Relaxed crystal structures

MgWB4 (P6/mmm), relaxed in r2SCAN:
{"group": "P6/mmm", "cell": {"a": 2.994, "c": 6.984}, "sites": [["Mg", "1a", 0, 0, 0], ["W", "1b", 0, 0, 0.5], ["B", "4h", "1/3", "2/3", 0.2575]]}

YWB4 (Cmmm), relaxed in r2SCAN:
{"group": "Cmmm", "cell": {"a": 7.406, "b": 9.5, "c": 3.618}, "sites": [["Y", "4i", 0, 0.2995, 0], ["W", "4g", 0.169, 0, 0], ["B", "4h", 0.3754, 0, 0.5], ["B", "8q", 0.2246, 0.1579, 0.5], ["B", "4j", 0, 0.0917, 0.5]]}

ScWB4 (Cmmm), relaxed in r2SCAN:
{"group": "Cmmm", "cell": {"a": 7.269, "b": 9.278, "c": 3.524}, "sites": [["Sc", "4i", 0, 0.297, 0], ["W", "4g", 0.1723, 0, 0], ["B", "4h", 0.3801, 0, 0.5], ["B", "8q", 0.2275, 0.1595, 0.5], ["B", "4j", 0, 0.0947, 0.5]]}

Sc2WB6 (R-3m), relaxed in r2SCAN:
{"group": "R-3m", "cell": {"a": 5.338, "c": 10.127}, "sites": [["W", "3a", 0, 0, 0], ["Sc", "6c", 0, 0, 0.3329], ["B", "18g", 0.334, 0, 0.5]]}

Mg3W7N12 (P-31m), relaxed in r2SCAN:
{"group": "P-31m", "cell": {"a": 5.008, "c": 10.314}, "sites": [["W", "1a", 0, 0, 0], ["Mg", "1b", 0, 0, 0.5], ["Mg", "2d", "1/3", "2/3", 0.5], ["W", "6k", 0.3376, 0, 0.2425], ["N", "6k", 0.6766, 0, 0.1202], ["N", "6k", 0.668, 0, 0.3695]]}

Mg3W7N12 (P-31m), relaxed in PBEsol:
{"group": "P-31m", "cell": {"a": 4.996, "c": 10.274}, "sites": [["W", "1a", 0, 0, 0], ["Mg", "1b", 0, 0, 0.5], ["Mg", "2d", "1/3", "2/3", 0.5], ["W", "6k", 0.3375, 0, 0.2417], ["N", "6k", 0.6742, 0, 0.1196], ["N", "6k", 0.668, 0, 0.3686]]}

Mg3W7N12 (R-3), relaxed in r2SCAN:
{"group": "R-3", "cell": {"a": 5.008, "c": 30.942}, "sites": [["W", "3a", 0, 0, 0], ["Mg", "3b", 0, 0, 0.5], ["Mg", "6c", 0, 0, 0.1665], ["W", "18f", 0.3376, 0, 0.0808], ["N", "18f", 0.6766, 0, 0.0401], ["N", "18f", 0.668, 0, 0.1232]]}
